Relaxed surfaces of BaSiAgLiO4 (I-4)

Miller indices refer to the conventional cell with roughly a = 5.5 Å, c = 7.0 Å. A slab's termination, or an adsorbate's site, needn't be the most stable one. Unless it was free, the lattice is the bulk crystal's, which may come from another functional.

A (100) slab (4 Ag, 4 Ba, 4 Li, 16 O and 4 Si atoms), relaxed in r2SCAN:
32
Lattice="5.4627 0 0 0 7.1185 0 0 0 26.1775" pbc="T T F"
O 4.587 2.469 8.037
O 0.896 4.658 8.287
Ag 2.594 2.429 8.748
Ba 5.362 0.069 8.931
Si 5.357 3.585 8.966
Li 2.431 5.113 9.245
O 4.205 4.466 9.792
O 0.813 2.643 10.026
O 1.879 6.316 10.568
O 4.007 0.789 11.043
Ag 0.035 5.248 11.598
Li 0.101 1.708 11.719
Si 2.779 7.072 11.724
Ba 2.802 3.424 11.887
O 1.766 0.968 12.548
O 3.405 5.986 12.785
O 4.789 2.426 13.393
O 0.965 4.528 13.63
Ba 5.392 6.983 14.291
Si 5.415 3.513 14.454
Li 2.63 5.268 14.459
Ag 2.696 1.688 14.579
O 4.187 4.348 15.134
O 0.852 2.757 15.609
O 1.919 6.202 16.152
O 3.989 0.907 16.386
Li 0.301 1.554 16.932
Si 2.836 0.026 17.212
Ba 2.832 3.628 17.246
Ag 0.137 5.989 17.429
O 1.836 1.099 17.89
O 3.607 6.029 18.141

A (100) slab with CO added as an adsorbate (8 Ag, 8 Ba, 1 C, 8 Li, 33 O and 8 Si atoms), relaxed in r2SCAN with the first 32 atoms held:
66
Lattice="5.4627 7.1185 0 -5.4627 7.1185 0 0 0 26.1775" pbc="T T F"
O -0.875 2.469 6.787
O -0.875 9.588 6.787
O 0.896 4.658 7.037
O 0.896 11.776 7.037
Ag -2.869 9.548 7.498
Ag 2.594 9.548 7.498
Si -0.105 3.585 7.716
Ba -0.101 7.187 7.681
Ba 5.362 7.187 7.681
Si -0.105 10.704 7.716
Li -3.032 5.113 7.995
Li 2.431 5.113 7.995
O -1.257 4.466 8.542
O -1.257 11.585 8.542
O 0.813 2.643 8.776
O 0.813 9.761 8.776
O -3.583 6.316 9.318
O 1.879 6.316 9.318
O -1.455 7.907 9.793
O 4.007 7.907 9.793
Ag 0.035 5.248 10.348
Ag 0.035 12.366 10.348
Li 0.101 1.708 10.469
Si -2.683 7.072 10.474
Si 2.779 7.072 10.474
Li 0.101 8.827 10.469
Ba -2.661 10.542 10.637
Ba 2.802 10.542 10.637
O -3.696 8.087 11.298
O 1.766 8.087 11.298
O -2.058 5.986 11.535
O 3.405 5.986 11.535
O -0.678 9.556 12.13
O -0.683 2.42 12.15
O 0.947 4.531 12.388
O 0.982 11.651 12.391
Ba -0.055 6.997 13.004
Si -0.046 3.498 13.208
Li -2.806 5.283 13.221
Li 2.625 5.281 13.166
Si -0.057 10.646 13.187
Ba -0.061 14.07 13.189
Ag -2.751 8.784 13.329
Ag 2.683 8.832 13.304
O -1.277 11.503 13.85
O -1.27 4.297 13.948
O 0.887 2.722 14.333
O 0.804 9.879 14.359
O 1.909 6.221 14.85
O -3.5 6.344 14.88
O -1.4 7.984 15.146
O 3.865 8.071 15.164
Li -0.09 1.902 15.634
Li 0.247 8.667 15.656
Si -2.45 6.999 15.915
Si 2.71 7.185 15.967
Ba 2.657 10.732 16.036
Ba -2.584 10.867 15.978
Ag 0.189 5.793 16.114
O 1.712 8.253 16.64
O -1.787 5.868 16.859
O 3.368 6.065 16.976
O -3.114 8.205 16.956
C -4.351 8.374 17.439
O 0.733 2.451 17.451
Ag 5.15 6.938 17.575

A (100) slab with CO added as an adsorbate (8 Ag, 8 Ba, 1 C, 8 Li, 33 O and 8 Si atoms), relaxed in r2SCAN with the first 32 atoms held:
66
Lattice="5.4627 7.1185 0 -5.4627 7.1185 0 0 0 26.1775" pbc="T T F"
O -0.875 2.469 6.787
O -0.875 9.588 6.787
O 0.896 4.658 7.037
O 0.896 11.776 7.037
Ag -2.869 9.548 7.498
Ag 2.594 9.548 7.498
Si -0.105 3.585 7.716
Ba -0.101 7.187 7.681
Ba 5.362 7.187 7.681
Si -0.105 10.704 7.716
Li -3.032 5.113 7.995
Li 2.431 5.113 7.995
O -1.257 4.466 8.542
O -1.257 11.585 8.542
O 0.813 2.643 8.776
O 0.813 9.761 8.776
O -3.583 6.316 9.318
O 1.879 6.316 9.318
O -1.455 7.907 9.793
O 4.007 7.907 9.793
Ag 0.035 5.248 10.348
Ag 0.035 12.366 10.348
Li 0.101 1.708 10.469
Si -2.683 7.072 10.474
Si 2.779 7.072 10.474
Li 0.101 8.827 10.469
Ba -2.661 10.542 10.637
Ba 2.802 10.542 10.637
O -3.696 8.087 11.298
O 1.766 8.087 11.298
O -2.058 5.986 11.535
O 3.405 5.986 11.535
O -0.687 2.434 12.141
O -0.694 9.538 12.181
O 0.976 4.526 12.367
O 0.953 11.652 12.414
Ba -0.047 6.928 13.125
Ba 5.389 7.024 13.051
Si -0.039 3.517 13.19
Li -2.816 5.269 13.205
Li 2.678 5.313 13.174
Si -0.054 10.629 13.234
Ag 2.679 8.802 13.299
Ag -2.7 8.875 13.371
O -1.238 4.365 13.905
O -1.275 11.456 13.936
O 0.886 2.747 14.314
O 0.853 9.854 14.37
O 2.121 6.443 14.658
O -3.515 6.243 14.971
O 4.056 8.226 15.224
O -1.389 7.899 15.263
Li 0.3 8.64 15.635
Li 0.302 1.667 15.727
Si 2.916 7.219 15.863
Ba -2.61 3.557 15.985
Ba 2.662 3.814 16.004
Si -2.682 7.251 15.999
Ag 0.132 13.089 16.151
O -3.615 8.375 16.638
O 1.887 8.223 16.68
O 3.604 6.089 16.834
O -2.237 6.077 17.174
Ag 0.517 6.932 17.617
C -1.05 5.653 17.724
O -1.017 4.457 18.012

A (100) slab (8 Ag, 8 Ba, 8 Li, 32 O and 8 Si atoms), relaxed in r2SCAN with the first 32 atoms held:
64
Lattice="5.4627 7.1185 0 -5.4627 7.1185 0 0 0 26.1775" pbc="T T F"
O -0.875 2.469 6.787
O -0.875 9.588 6.787
O 0.896 4.658 7.037
O 0.896 11.776 7.037
Ag -2.869 9.548 7.498
Ag 2.594 9.548 7.498
Si -0.105 3.585 7.716
Ba -0.101 7.187 7.681
Ba 5.362 7.187 7.681
Si -0.105 10.704 7.716
Li -3.032 5.113 7.995
Li 2.431 5.113 7.995
O -1.257 4.466 8.542
O -1.257 11.585 8.542
O 0.813 2.643 8.776
O 0.813 9.761 8.776
O -3.583 6.316 9.318
O 1.879 6.316 9.318
O -1.455 7.907 9.793
O 4.007 7.907 9.793
Ag 0.035 5.248 10.348
Ag 0.035 12.366 10.348
Li 0.101 1.708 10.469
Si -2.683 7.072 10.474
Si 2.779 7.072 10.474
Li 0.101 8.827 10.469
Ba -2.661 10.542 10.637
Ba 2.802 10.542 10.637
O -3.696 8.087 11.298
O 1.766 8.087 11.298
O -2.058 5.986 11.535
O 3.405 5.986 11.535
O -0.706 2.416 12.172
O -0.645 9.548 12.164
O 0.964 4.505 12.369
O 0.96 11.69 12.39
Ba -0.052 6.939 13.113
Ba 5.312 7.007 13.1
Si -0.058 3.514 13.207
Li -2.844 5.297 13.186
Li 2.656 5.307 13.157
Si -0.037 10.656 13.207
Ag -2.768 8.761 13.308
Ag 2.663 8.821 13.338
O -1.261 4.388 13.889
O -1.275 11.477 13.88
O 0.84 2.758 14.359
O 0.877 9.948 14.389
O 2.153 6.481 14.58
O -3.562 6.223 14.97
O -1.51 8.054 15.158
O 3.95 8.294 15.402
Li 0.262 8.72 15.591
Li 0.276 1.64 15.753
Ba 2.784 3.662 15.924
Si 2.822 7.189 15.901
Ba -2.584 3.731 15.984
Si -2.665 7.204 16.008
Ag 0.088 13.131 16.186
O 1.66 8.032 16.714
O -3.65 8.296 16.671
O 3.531 6.016 16.812
O -1.936 6.108 17.002
Ag 0.027 6.783 17.24
